Relaxed structures from a DFT study of gaseous RuH3; name: ruthenium trihydride

They can include metastable forms and fragments. An ion may have rearranged or come apart. Learned potentials proposed many of the starting structures.

The neutral form of RuH3 (3 H and 1 Ru atoms, doublet), relaxed in ωB97X-D3(BJ):
4
pbc="F F F"
Ru -0.168 -0.48 -0.186
H -0.319 0.755 -1.13
H -0.848 0.072 1.107
H 1.336 -0.347 0.21

The cation of RuH3 (3 H and 1 Ru atoms, charge +1, triplet), relaxed in ωB97X-D3(BJ):
4
pbc="F F F"
Ru -0.23 -0.817 -0.492
H -0.555 0.64 -0.906
H 0.25 0.448 0.489
H 0.535 -0.272 0.909

The anion of RuH3 (3 H and 1 Ru atoms, charge -1, singlet), relaxed in ωB97X-D3(BJ):
4
pbc="F F F"
Ru -0.157 -0.49 -0.141
H -0.361 0.668 -1.245
H -0.884 0.146 1.15
H 1.402 -0.324 0.236
